Relaxed point defects in Y3NbO7 (C2221)

Each is one defect in a periodic cell, named by the atoms that it adds and removes. Nearby atoms may have rearranged, and its site needn't be the most stable one. Unless it was free, the lattice is the bulk crystal's, which may come from another functional.

One O vacancy (Nb6O41Y18, charge +2), loosely relaxed in r2SCAN:
65
Lattice="3.7571 -5.2429 -7.4283 3.7571 5.2429 -7.4283 7.5143 0 7.4283" pbc="T T T"
Y 7.221 -0.119 -11.122
Y 5.449 -2.591 -9.376
O 7.565 1.468 -9.356
Y 5.794 2.782 -9.358
O 11.29 -0.693 -9.3
O 7.405 -1.399 -9.221
O 5.397 1.004 -7.662
O 5.906 -3.901 -7.618
O 9.782 1.366 -7.636
Y 7.779 0.117 -7.459
Nb 3.757 0.067 -7.428
Nb 11.316 0.053 -7.437
Y 3.876 5.149 -7.405
O 9.763 -1.231 -7.226
O 5.975 3.905 -7.24
O 3.784 -1.622 -6.622
O 7.298 -1.424 -5.808
Y 9.137 -2.721 -5.641
O 3.748 0.901 -5.584
Y 9.607 2.493 -5.555
O 3.721 3.703 -5.573
O 3.744 -4.07 -5.486
Y 5.626 -2.832 -5.479
O 11.281 0.696 -5.546
O 7.593 1.422 -5.523
Y 5.523 2.446 -5.548
O 2.418 -1.424 -3.969
O 9.649 -1.211 -4.005
O 6.04 3.977 -3.981
O 12.711 -1.362 -3.918
O 5.309 -1.244 -3.916
O 9.09 3.986 -3.937
Nb 3.748 -0.005 -3.791
Nb 7.49 -5.228 -3.746
Y 7.36 0.033 -3.713
Nb 11.19 -0.013 -3.686
O 9.08 -3.925 -3.608
O 2.172 1.217 -3.52
O 12.787 1.235 -3.483
O 5.227 1.331 -3.483
O 6.27 -3.777 -3.398
O 9.937 1.395 -3.373
Y 9.432 -2.506 -2.02
O 11.185 -3.858 -1.873
O 3.731 -0.666 -1.874
O 7.473 1.526 -1.908
Y 5.724 2.868 -1.891
Y 9.235 2.851 -1.854
Y 5.515 -2.389 -1.825
O 7.515 -1.301 -1.816
O 11.205 -0.866 -1.784
O 11.297 3.806 -1.85
O 5.179 1.342 -0.284
O 8.898 -3.754 -0.233
O 9.63 1.027 -0.204
Nb 3.681 0.024 -0.021
Y 7.22 0.125 -0.038
O 9.011 3.96 0.219
O 5.197 -1.236 0.288
O 7.67 -1.417 1.706
O 3.68 0.763 1.828
O 7.386 1.438 1.82
Y 9.361 -2.852 1.882
Y 9.442 2.414 1.86
Y 7.351 0.04 3.681

One Y vacancy (Nb6O42Y17, charge -3), loosely relaxed in r2SCAN:
65
Lattice="3.7571 -5.2429 -7.4283 3.7571 5.2429 -7.4283 7.5143 0 7.4283" pbc="T T T"
Y 7.245 0.012 -11.159
Nb 11.242 -0.016 -11.129
Y 5.483 -2.415 -9.265
O 7.535 -1.338 -9.294
O 11.29 -0.793 -9.274
Y 5.722 2.867 -9.284
O 7.473 1.477 -9.25
O 6.335 -3.818 -7.772
O 5.081 1.363 -7.734
O 9.655 1.283 -7.603
Y 7.75 0.006 -7.45
Nb 11.277 0.002 -7.43
O 9.655 -1.278 -7.269
O 5.037 -1.405 -7.134
O 6.329 3.805 -7.098
Y 5.717 -2.877 -5.574
Y 9.256 -2.798 -5.628
O 7.471 -1.483 -5.615
O 3.758 0.704 -5.569
O 11.276 0.816 -5.584
O 7.537 1.333 -5.579
Y 5.484 2.409 -5.589
Y 9.525 2.479 -5.559
O 3.738 -3.73 -5.311
O 3.775 3.62 -5.233
O 9.809 -1.275 -4.053
O 2.375 -1.333 -4.041
O 6.233 3.815 -4.021
O 5.33 -1.329 -3.926
O 12.741 -1.27 -3.914
O 9.059 3.974 -3.942
Nb 3.76 -0.041 -3.719
Y 7.334 -0.013 -3.742
Nb 11.224 0.06 -3.728
O 8.994 -3.921 -3.541
O 5.359 1.243 -3.52
O 12.757 1.321 -3.472
O 6.085 -3.964 -3.381
O 2.502 1.372 -3.367
O 9.821 1.366 -3.432
O 11.284 -3.601 -2.193
O 11.262 3.737 -2.091
Y 9.522 -2.405 -1.947
O 7.493 -1.35 -1.917
O 3.775 -0.776 -1.859
O 11.224 -0.679 -1.874
O 7.545 1.466 -1.9
Y 5.773 2.762 -1.89
Y 5.496 -2.451 -1.824
Y 9.295 2.836 -1.775
O 8.729 -3.84 -0.43
O 5.404 1.274 -0.211
O 9.707 1.325 -0.159
Nb 3.793 -0.007 0.004
Y 7.492 0.003 0.004
Nb 11.217 0.004 -0.007
O 5.412 -1.27 0.197
O 9.682 -1.297 0.158
O 8.727 3.852 0.438
Y 9.289 -2.815 1.771
O 7.536 -1.468 1.882
O 3.738 0.739 1.856
O 7.494 1.35 1.89
Y 9.527 2.419 1.954
Y 7.264 -0.003 3.745

One Y vacancy (Nb6O42Y17, charge -2, atomic moments summing to 0.8 μB), loosely relaxed in r2SCAN:
65
Lattice="3.7571 -5.2429 -7.4283 3.7571 5.2429 -7.4283 7.5143 0 7.4283" pbc="T T T"
Y 7.249 0.16 -11.046
Y 5.501 -2.411 -9.284
O 7.544 -1.324 -9.302
O 11.282 -0.789 -9.275
O 7.459 1.51 -9.228
Y 5.7 2.913 -9.246
O 6.321 -3.802 -7.765
O 5.124 1.354 -7.722
O 9.644 1.268 -7.602
Y 7.742 -0.021 -7.431
Nb 11.264 -0.003 -7.432
O 9.651 -1.289 -7.265
O 5.082 -1.379 -7.132
O 6.249 3.84 -7.073
Y 5.724 -2.888 -5.595
Y 9.241 -2.801 -5.622
O 7.476 -1.491 -5.589
O 3.771 0.741 -5.576
O 11.281 0.804 -5.584
O 7.539 1.323 -5.569
Y 5.559 2.352 -5.603
Y 9.534 2.474 -5.563
O 3.731 -3.767 -5.331
O 3.768 3.731 -5.281
O 2.373 -1.315 -4.051
O 9.826 -1.286 -4.051
O 6.224 3.793 -4.03
O 5.314 -1.339 -3.923
O 12.792 -1.255 -3.941
O 9.045 3.962 -3.946
Nb 3.773 -0.047 -3.729
Y 7.364 -0.031 -3.724
Nb 11.239 0.056 -3.724
Nb 7.468 5.22 -3.711
O 8.973 -3.932 -3.525
O 5.377 1.236 -3.526
O 12.757 1.348 -3.458
O 6.016 -4 -3.39
O 9.827 1.346 -3.432
O 2.518 1.412 -3.412
O 11.307 -3.621 -2.213
O 11.24 3.744 -2.093
Y 9.544 -2.426 -1.945
O 7.505 -1.365 -1.902
O 3.754 -0.765 -1.858
O 11.261 -0.692 -1.876
O 7.549 1.447 -1.882
Y 5.775 2.753 -1.892
Y 5.49 -2.452 -1.814
Y 9.285 2.836 -1.77
O 8.722 -3.838 -0.413
O 5.381 1.259 -0.223
O 9.726 1.325 -0.161
Nb 3.783 0.008 0
Y 7.509 -0.014 -0.015
Nb 11.243 0.002 -0.006
O 5.363 -1.283 0.211
O 9.71 -1.3 0.161
O 8.719 3.829 0.426
Y 9.277 -2.822 1.753
O 7.534 -1.465 1.861
O 3.74 0.751 1.863
O 7.5 1.345 1.864
Y 9.46 2.373 1.94
Y 7.247 -0.029 3.736

One Nb vacancy (Nb5O42Y18, charge -5), loosely relaxed in r2SCAN:
65
Lattice="3.7571 -5.2429 -7.4283 3.7571 5.2429 -7.4283 7.5143 0 7.4283" pbc="T T T"
Y 7.289 -0.015 -11.113
O 7.523 -1.404 -9.257
O 11.279 -0.766 -9.311
Y 5.78 2.842 -9.282
O 7.503 1.436 -9.248
Y 5.468 -2.474 -9.132
O 5.077 1.269 -7.834
O 9.673 1.242 -7.651
O 5.713 -3.823 -7.527
Nb 11.262 -0.007 -7.506
Y 7.746 -0.003 -7.444
O 5.709 3.793 -7.316
O 9.669 -1.241 -7.234
O 5.109 -1.277 -7.051
Y 9.245 -2.867 -5.699
Y 5.462 2.464 -5.695
Y 5.766 -2.851 -5.572
O 7.504 -1.448 -5.625
O 11.257 0.779 -5.589
O 7.52 1.396 -5.627
Y 9.573 2.525 -5.622
O 3.726 -3.915 -5.512
O 3.731 0.775 -5.535
O 3.705 3.777 -5.476
O 9.88 -1.292 -4.09
O 6.113 3.868 -4.061
O 2.485 -1.398 -4.048
O 9.014 3.964 -3.961
O 5.335 -1.289 -3.92
O 12.823 -1.306 -3.867
Y 7.228 -0.015 -3.803
Nb 11.273 0.007 -3.711
O 9.011 -3.925 -3.507
Nb 3.745 -0.049 -3.475
O 5.277 1.28 -3.495
O 12.886 1.267 -3.54
O 6.046 -3.957 -3.41
O 2.349 1.323 -3.342
O 10.094 1.446 -3.32
O 7.61 1.489 -2.162
O 7.545 -1.335 -2.021
O 11.209 -3.761 -1.899
Y 9.501 -2.377 -1.937
O 11.228 -0.77 -1.85
Y 5.817 2.74 -1.862
O 11.232 3.917 -1.885
Y 5.503 -2.381 -1.783
O 3.775 -0.85 -1.795
Y 9.256 2.831 -1.801
O 8.819 -3.851 -0.354
O 9.687 1.347 -0.172
O 5.777 1.4 -0.192
Y 0.374 -0.009 0.017
Y 7.416 0.002 -0.011
O 5.776 -1.402 0.148
Nb 11.203 0.013 0.086
O 9.702 -1.327 0.19
O 8.817 3.884 0.384
Y 9.262 -2.824 1.827
O 3.756 0.837 1.808
O 7.528 1.359 1.992
Y 9.509 2.377 1.972
O 7.593 -1.474 2.107
Nb 3.69 0.032 3.484
Y 7.199 0.035 3.763

One Nb vacancy (Nb5O42Y18, charge -4, atomic moments summing to 0.9 μB), loosely relaxed in r2SCAN:
65
Lattice="3.7571 -5.2429 -7.4283 3.7571 5.2429 -7.4283 7.5143 0 7.4283" pbc="T T T"
Y 7.297 -0.011 -11.119
O 7.523 -1.405 -9.262
O 11.278 -0.757 -9.314
Y 5.78 2.832 -9.308
Y 5.475 -2.46 -9.171
O 7.502 1.431 -9.249
O 5.078 1.306 -7.805
O 9.679 1.26 -7.636
O 5.724 -3.86 -7.533
Nb 11.269 -0.006 -7.507
Y 7.752 -0.005 -7.441
O 5.718 3.825 -7.313
O 9.677 -1.262 -7.245
O 5.113 -1.307 -7.078
Y 9.242 -2.861 -5.68
Y 5.466 2.45 -5.66
Y 5.767 -2.843 -5.55
O 7.503 -1.443 -5.619
O 11.257 0.772 -5.59
O 7.52 1.397 -5.615
Y 9.565 2.512 -5.593
O 3.729 -3.91 -5.525
O 3.74 0.761 -5.534
O 3.712 3.773 -5.499
O 9.875 -1.291 -4.079
O 6.109 3.873 -4.052
O 2.474 -1.396 -4.049
O 9.015 3.966 -3.96
O 5.337 -1.289 -3.911
O 12.828 -1.31 -3.868
Y 7.239 -0.02 -3.787
Nb 11.272 0.009 -3.715
O 9.02 -3.925 -3.51
Nb 3.742 -0.055 -3.479
O 5.277 1.283 -3.497
O 12.886 1.265 -3.546
O 6.046 -3.952 -3.41
O 2.344 1.316 -3.349
O 10.08 1.446 -3.334
O 7.603 1.485 -2.127
O 7.543 -1.343 -1.997
O 11.218 -3.762 -1.883
Y 9.506 -2.376 -1.933
O 11.239 -0.76 -1.852
Y 5.814 2.753 -1.883
O 11.236 3.913 -1.885
Y 5.497 -2.387 -1.79
O 3.764 -0.859 -1.795
Y 9.255 2.831 -1.803
O 8.832 -3.857 -0.35
O 9.691 1.339 -0.173
O 5.743 1.364 -0.193
Y 0.312 -0.01 0.015
Y 7.446 0.005 -0.007
Nb 11.209 0.011 0.084
O 5.742 -1.358 0.156
O 9.706 -1.32 0.19
O 8.826 3.887 0.374
Y 9.261 -2.827 1.82
O 3.747 0.848 1.81
O 7.528 1.365 1.979
Y 9.512 2.375 1.964
O 7.586 -1.469 2.069
Nb 3.695 0.041 3.49
Y 7.21 0.035 3.754

One interstitial O atom (Nb6O43Y18, charge -2), loosely relaxed in r2SCAN:
67
Lattice="3.7571 -5.2429 -7.4283 3.7571 5.2429 -7.4283 7.5143 0 7.4283" pbc="T T T"
Y 7.366 -0.065 -11.135
Y 5.757 2.799 -9.376
O 11.222 -0.746 -9.337
O 7.512 1.46 -9.316
Y 5.47 -2.429 -9.195
O 7.42 -1.366 -9.202
O 5.139 1.305 -7.759
O 5.953 -3.999 -7.603
O 9.669 1.311 -7.606
Nb 11.24 0.007 -7.51
Y 7.702 0.011 -7.418
O 5.839 3.935 -7.413
O 9.647 -1.274 -7.268
O 5.048 -1.385 -7.1
O 3.716 3.76 -5.663
O 7.487 -4.182 -5.571
O 3.733 -3.911 -5.572
Y 9.238 -2.772 -5.645
O 7.49 -1.397 -5.564
O 11.24 0.736 -5.598
O 7.481 1.306 -5.578
Y 5.573 2.574 -5.596
Y 9.392 2.572 -5.555
O 7.485 3.943 -5.578
Y 5.735 -2.771 -5.504
O 3.725 0.73 -5.547
O 2.452 -1.383 -4.057
O 9.95 -1.409 -4.047
O 5.327 -1.273 -3.875
O 12.842 -1.296 -3.888
Nb 7.445 5.13 -3.907
O 5.719 4.023 -3.792
Y 7.273 0.018 -3.725
Nb 11.238 0.022 -3.743
O 9.118 3.922 -3.734
Nb 3.737 0.01 -3.636
O 8.998 -4.008 -3.53
O 6.142 -3.918 -3.457
O 5.308 1.309 -3.545
O 12.776 1.299 -3.54
O 2.362 1.342 -3.365
O 9.805 1.282 -3.389
O 11.247 -3.801 -1.868
Y 5.531 -2.45 -1.874
Y 9.507 -2.436 -1.947
O 7.557 -1.376 -1.949
O 11.242 -0.743 -1.857
O 11.235 3.861 -1.858
O 3.745 -0.755 -1.809
O 7.448 1.454 -1.812
Y 5.679 2.793 -1.846
Y 9.207 2.785 -1.77
O 8.885 -3.923 -0.339
O 5.03 1.343 -0.273
O 9.699 1.293 -0.17
Y 7.62 -0.078 -0.005
Y 0.233 0.009 -0.039
Nb 11.249 0.025 0.021
O 5.499 -1.206 0.071
O 9.647 -1.308 0.172
Nb 3.76 -0.109 0.182
O 8.75 3.848 0.344
Y 9.231 -2.837 1.792
O 7.491 -1.487 1.948
O 7.476 1.323 1.858
Y 9.497 2.406 1.928
Y 7.205 0.001 3.752

One interstitial Y atom (Nb6O42Y19, charge +3), loosely relaxed in r2SCAN:
67
Lattice="3.7571 -5.2429 -7.4283 3.7571 5.2429 -7.4283 7.5143 0 7.4283" pbc="T T T"
Y 6.981 0.135 -10.918
O 7.523 -1.349 -9.336
O 11.31 -0.781 -9.27
Y 5.535 -2.492 -9.178
O 7.466 1.484 -9.247
Y 5.738 2.906 -9.215
O 5.01 1.432 -7.751
O 9.774 1.293 -7.721
Y 7.799 -0.062 -7.459
O 5.906 -4.082 -7.443
Nb 11.238 0.008 -7.382
O 5.251 -1.208 -7.27
O 9.801 -1.293 -7.212
O 6.328 3.772 -7.06
Y 9.286 -2.841 -5.628
Y 5.692 -2.457 -5.609
O 7.552 -1.487 -5.625
O 3.734 0.613 -5.587
O 11.269 0.832 -5.587
O 7.602 1.262 -5.645
Y 5.579 2.114 -5.64
Y 9.492 2.511 -5.593
O 3.691 -3.943 -5.541
O 3.901 3.701 -5.454
Y 5.487 5.117 -5.535
O 6.467 3.717 -4.15
O 9.783 -1.294 -4.046
O 2.217 -1.244 -3.96
O 12.732 -1.242 -3.958
O 5.272 -1.284 -3.894
O 9.241 3.979 -3.871
O 6.049 -4.092 -3.671
Nb 3.723 0.033 -3.701
Y 7.54 0.028 -3.688
Nb 11.17 0.018 -3.741
O 9.071 -3.868 -3.513
O 5.305 1.263 -3.54
O 9.694 1.299 -3.492
O 2.401 1.406 -3.414
O 12.65 1.388 -3.415
Y 5.544 -2.49 -1.954
Y 5.802 2.836 -2.046
O 11.27 -3.738 -1.933
Y 9.529 -2.357 -1.922
O 7.542 -1.388 -1.933
O 3.739 -0.798 -1.877
O 11.226 -0.744 -1.899
O 7.494 1.443 -1.834
Y 9.269 2.765 -1.835
O 11.243 3.935 -1.824
O 8.942 -3.89 -0.351
O 5.065 1.511 -0.381
Y 10.849 -5.062 -0.252
O 9.701 1.316 -0.196
Nb 3.993 -0.007 -0.103
Nb 11.207 0.049 -0.081
Y 7.677 -0.047 -0.018
O 5.472 -1.229 0.089
O 9.727 -1.302 0.187
O 9.034 4.01 0.289
O 7.515 -1.445 1.832
O 4.005 0.503 1.83
O 7.552 1.37 1.836
Y 9.229 -2.737 1.854
Y 9.546 2.472 1.891
Y 7.541 -0.046 3.645
Nb 4.007 -0.007 3.814

One interstitial Nb atom (Nb7O42Y18, charge +5), loosely relaxed in r2SCAN:
67
Lattice="3.7571 -5.2429 -7.4283 3.7571 5.2429 -7.4283 7.5143 0 7.4283" pbc="T T T"
Y 7.061 0.183 -10.832
Y 5.491 -2.448 -9.294
O 7.509 -1.363 -9.324
O 11.234 -0.812 -9.297
O 7.487 1.497 -9.153
Y 5.721 2.859 -9.194
O 9.79 1.285 -7.689
O 5.046 1.408 -7.697
Y 7.767 -0.103 -7.414
Nb 11.233 -0.023 -7.397
O 5.314 -1.245 -7.306
O 5.673 -4.28 -7.24
O 9.787 -1.323 -7.188
O 6.305 3.786 -6.913
O 3.722 -4.108 -5.574
Y 9.259 -2.821 -5.575
Y 5.688 -2.465 -5.598
O 3.764 0.587 -5.56
O 11.293 0.767 -5.58
O 7.631 1.26 -5.599
Y 5.619 2.047 -5.601
Y 9.558 2.435 -5.581
O 3.989 3.786 -5.554
O 7.533 -1.471 -5.545
Nb 5.415 5.077 -5.548
O 6.322 3.749 -4.221
O 2.272 -1.323 -3.956
O 9.829 -1.329 -4.016
O 5.698 -4.29 -3.874
O 12.8 -1.263 -3.936
O 9.238 4.013 -3.899
O 5.219 -1.37 -3.833
Nb 3.745 -0.008 -3.686
Nb 11.205 -0.002 -3.73
Nb 7.766 5.143 -3.651
Y 7.591 0.017 -3.638
O 5.303 1.222 -3.495
O 9.719 1.281 -3.478
O 8.639 -3.715 -3.437
O 2.318 1.313 -3.447
O 12.676 1.366 -3.395
O 11.23 -3.759 -2.023
Y 5.759 2.803 -1.979
Y 5.554 -2.493 -1.894
Y 9.505 -2.368 -1.892
O 7.528 -1.368 -1.871
O 11.246 -0.765 -1.886
O 11.256 3.896 -1.853
O 3.669 -0.789 -1.811
O 7.476 1.441 -1.775
Y 9.271 2.728 -1.805
Y 10.836 -5.075 -0.325
O 8.925 -3.912 -0.342
O 4.831 1.574 -0.34
O 9.731 1.277 -0.18
Nb 4.002 -0.066 -0.052
Nb 11.244 0.009 -0.062
Y 7.74 -0.073 0.019
O 5.488 -1.208 0.142
O 9.792 -1.347 0.229
O 9.036 3.969 0.26
O 7.564 -1.497 1.846
Y 9.256 -2.812 1.852
O 3.824 0.531 1.858
O 7.544 1.363 1.864
Y 9.514 2.455 1.878
Y 7.764 -0.093 3.645

One interstitial Nb atom (Nb7O42Y18, charge +4, atomic moments summing to 0.9 μB), loosely relaxed in r2SCAN:
67
Lattice="3.7571 -5.2429 -7.4283 3.7571 5.2429 -7.4283 7.5143 0 7.4283" pbc="T T T"
Y 7.08 0.144 -10.853
O 7.491 -1.38 -9.289
O 11.258 -0.797 -9.29
Y 5.484 -2.501 -9.244
O 7.487 1.483 -9.164
Y 5.739 2.845 -9.189
O 9.798 1.296 -7.689
O 5.087 1.353 -7.699
O 5.72 -4.294 -7.409
Y 7.778 -0.076 -7.408
Nb 11.247 -0.015 -7.393
O 5.205 -1.337 -7.231
O 9.795 -1.308 -7.189
O 6.322 3.766 -6.944
O 3.738 -4.096 -5.586
Y 9.265 -2.804 -5.572
Y 5.761 -2.616 -5.578
O 7.542 -1.452 -5.575
O 3.732 0.642 -5.557
O 11.3 0.765 -5.573
O 7.622 1.278 -5.596
Y 5.594 2.081 -5.601
Y 9.549 2.462 -5.574
Nb 5.447 5.039 -5.564
O 3.915 3.778 -5.529
O 6.337 3.73 -4.201
O 2.273 -1.331 -3.954
O 9.809 -1.304 -4.004
O 5.231 -1.378 -3.89
O 12.776 -1.28 -3.921
O 9.203 4.068 -3.933
O 5.716 -4.319 -3.759
Nb 3.764 -0.031 -3.704
Y 7.576 0.017 -3.663
Nb 11.217 0 -3.717
O 5.307 1.217 -3.496
O 9.734 1.303 -3.481
O 8.589 -3.664 -3.422
O 2.328 1.291 -3.418
O 12.698 1.356 -3.4
O 11.192 -3.764 -2.042
Y 5.772 2.817 -1.991
Y 5.544 -2.5 -1.912
Y 9.493 -2.351 -1.881
O 7.506 -1.349 -1.867
O 11.245 -0.76 -1.874
O 11.268 3.884 -1.855
O 3.725 -0.816 -1.835
O 7.484 1.456 -1.798
Y 9.272 2.74 -1.815
Y 10.862 -5.081 -0.307
O 8.946 -3.906 -0.323
O 4.939 1.544 -0.348
O 9.732 1.284 -0.19
Nb 3.975 -0.027 -0.078
Y 7.715 -0.049 0.018
Nb 11.247 -0.016 -0.034
O 9.743 -1.325 0.22
O 5.442 -1.207 0.178
O 9.036 3.971 0.255
Y 9.272 -2.816 1.848
O 3.778 0.662 1.839
O 7.569 -1.498 1.85
O 7.537 1.364 1.876
Y 9.532 2.459 1.883
Y 7.765 -0.099 3.644
Nb 3.954 -0.045 3.785

O in place of one Y atom (Nb6O43Y17, charge +1), loosely relaxed in r2SCAN:
66
Lattice="3.7571 -5.2429 -7.4283 3.7571 5.2429 -7.4283 7.5143 0 7.4283" pbc="T T T"
Y 7.33 -0.039 -11.283
Y 5.761 2.909 -9.353
Y 5.511 -2.447 -9.302
O 7.505 -1.265 -9.286
O 11.245 -0.663 -9.267
O 7.759 1.538 -9.069
O 9.036 1.959 -8.93
O 5.386 1.267 -7.788
O 9.515 1.391 -7.797
O 5.963 -3.912 -7.63
Nb 11.425 -0.086 -7.404
Nb 3.835 0.031 -7.422
O 5.797 4.004 -7.345
O 5.289 -1.304 -7.151
O 9.721 -1.189 -7.184
Y 7.413 -0.212 -7.208
O 3.679 -3.882 -5.667
Y 5.616 2.498 -5.717
Y 9.291 -2.821 -5.599
O 3.846 0.843 -5.604
O 11.177 0.817 -5.63
Y 5.712 -2.876 -5.535
O 7.502 1.225 -5.476
O 3.826 3.788 -5.53
O 7.499 -1.544 -5.447
Y 9.459 2.459 -5.404
O 10.022 -1.351 -4.068
O 5.122 -1.26 -4.139
O 2.162 -1.25 -4.007
O 12.868 -1.275 -3.97
O 6.317 3.753 -4.044
O 9.109 4.017 -3.86
Nb 7.568 -5.196 -3.757
Nb 3.748 -0.008 -3.711
Nb 11.313 0.003 -3.728
Y 7.097 -0.088 -3.609
O 5.799 -4.271 -3.535
O 8.945 -3.846 -3.477
O 2.209 1.317 -3.515
O 12.967 1.287 -3.519
O 5.186 1.298 -3.381
O 10.042 1.414 -3.369
O 11.257 -3.779 -1.875
Y 9.532 -2.368 -1.905
O 7.7 -1.206 -1.852
O 3.682 -0.67 -1.873
O 11.331 -0.728 -1.87
O 7.539 1.561 -1.889
Y 9.314 2.841 -1.865
Y 5.78 2.861 -1.883
O 11.314 3.895 -1.916
O 8.791 -3.829 -0.336
O 5.284 1.221 -0.273
O 9.833 1.333 -0.249
Y 0.211 0.025 -0.065
Y 7.76 0.071 -0.074
Nb 3.767 -0.006 -0.029
O 9.866 -1.268 0.249
O 9.075 3.964 0.275
O 4.591 -1.474 0.712
O 7.434 -1.424 1.714
Y 9.215 -2.757 1.808
O 7.568 1.412 1.83
O 3.737 0.847 1.865
Y 9.601 2.409 1.91
Y 7.587 0.02 3.652

O in place of one Y atom (Nb6O43Y17, charge +3, atomic moments summing to 1.7 μB), loosely relaxed in r2SCAN:
66
Lattice="3.7571 -5.2429 -7.4283 3.7571 5.2429 -7.4283 7.5143 0 7.4283" pbc="T T T"
Y 7.389 0.128 -11.153
Y 5.776 2.723 -9.388
Y 5.629 -2.285 -9.315
O 7.582 -1.38 -9.34
O 11.27 -0.747 -9.297
O 7.45 1.419 -9.205
O 6.183 -3.789 -7.757
O 4.902 1.576 -7.742
O 9.634 1.25 -7.541
Y 7.737 -0.123 -7.378
Nb 11.238 0.006 -7.44
O 9.661 -1.372 -7.284
O 5.318 -1.158 -7.191
O 6.813 3.585 -6.994
Y 5.704 -2.84 -5.593
O 3.734 0.665 -5.57
Y 5.567 2.274 -5.552
Y 9.308 -2.734 -5.534
O 7.488 -1.553 -5.519
O 11.228 0.723 -5.543
O 7.498 1.207 -5.481
O 3.729 -3.745 -5.449
Y 9.477 2.299 -5.395
O 3.909 3.778 -5.407
O 6.269 3.791 -4.059
O 2.065 -1.256 -4.017
O 9.725 -1.118 -3.952
O 5.154 -1.383 -3.911
O 12.835 -1.26 -3.924
O 9.131 3.945 -3.876
Y 7.165 -0.154 -3.722
Nb 3.635 -0.044 -3.726
Nb 11.318 0.04 -3.683
O 12.954 1.277 -3.57
O 9.104 -3.929 -3.51
O 5.206 1.23 -3.48
O 6.064 -4.004 -3.42
O 2.301 1.356 -3.397
O 10.395 1.649 -3.167
O 7.623 1.466 -2.024
Y 5.824 2.794 -1.956
Y 9.388 -2.357 -1.907
O 11.281 -0.881 -1.861
O 11.281 -4.019 -1.823
Y 5.462 -2.558 -1.794
O 7.421 -1.391 -1.819
O 3.671 -0.783 -1.834
Y 9.234 2.867 -1.717
O 11.319 4.248 -1.71
O 8.716 -3.833 -0.398
O 5.481 1.068 -0.303
O 9.689 1.316 -0.169
Y 7.762 0.098 -0.097
Nb 3.807 0.23 -0.102
Nb 11.277 0.01 -0.044
O 9.74 -1.274 0.173
O 8.761 3.863 0.402
O 4.546 -1.684 0.453
O 7.334 -1.488 1.588
Y 9.248 -2.866 1.722
O 3.793 0.753 1.812
O 7.553 1.362 1.852
Y 9.526 2.44 1.904
Y 7.373 -0.176 3.36
Nb 3.782 -0.014 3.682
O 7.518 0.188 6.453

O in place of one Y atom (Nb6O43Y17, charge -1), loosely relaxed in r2SCAN:
66
Lattice="3.7571 -5.2429 -7.4283 3.7571 5.2429 -7.4283 7.5143 0 7.4283" pbc="T T T"
Y 7.377 0.031 -11.204
Y 5.524 -2.452 -9.294
O 7.527 -1.359 -9.293
O 11.18 -0.613 -9.279
Y 5.837 2.885 -9.326
O 7.706 1.475 -9.056
O 9.024 2.039 -8.746
O 5.249 1.328 -7.793
O 5.964 -3.92 -7.605
O 9.48 1.294 -7.557
Nb 3.836 0.022 -7.414
Nb 11.328 -0.03 -7.424
Y 7.55 -0.197 -7.251
O 5.858 3.984 -7.301
O 5.332 -1.26 -7.16
O 9.718 -1.279 -7.182
O 3.656 -3.859 -5.683
Y 5.591 2.456 -5.688
O 7.529 -4.351 -5.579
Y 9.303 -2.857 -5.595
O 3.818 0.833 -5.595
O 11.207 0.783 -5.586
Y 5.716 -2.873 -5.539
O 7.466 1.198 -5.464
O 3.846 3.809 -5.489
O 7.516 -1.546 -5.439
Y 9.443 2.424 -5.381
O 5.105 -1.25 -4.171
O 10.054 -1.388 -4.073
O 6.49 3.615 -4.056
O 2.164 -1.255 -3.987
O 12.882 -1.263 -3.936
Nb 7.462 -5.227 -3.791
O 9.178 4.001 -3.807
O 5.769 -4.318 -3.717
Nb 3.714 -0.012 -3.709
Nb 11.321 -0.009 -3.707
Y 7.073 -0.1 -3.62
O 8.996 -3.926 -3.504
O 12.955 1.298 -3.501
O 2.252 1.359 -3.513
O 5.189 1.29 -3.392
O 10.036 1.383 -3.325
Y 9.521 -2.412 -1.935
O 7.742 -1.187 -1.877
O 11.318 -0.766 -1.85
O 3.692 -0.634 -1.867
O 7.552 1.555 -1.87
Y 5.789 2.821 -1.883
O 11.338 3.875 -1.861
O 11.266 -3.805 -1.833
Y 9.309 2.855 -1.839
O 8.726 -3.795 -0.338
O 5.313 1.208 -0.284
O 9.803 1.326 -0.222
Y 7.799 0.055 -0.076
Y 0.25 0.009 -0.035
Nb 3.793 -0.006 -0.004
O 9.846 -1.28 0.26
O 8.996 3.984 0.275
O 4.661 -1.4 0.793
O 7.429 -1.454 1.723
Y 9.198 -2.767 1.819
O 7.58 1.383 1.845
Y 9.586 2.441 1.917
Y 7.433 -0.02 3.682
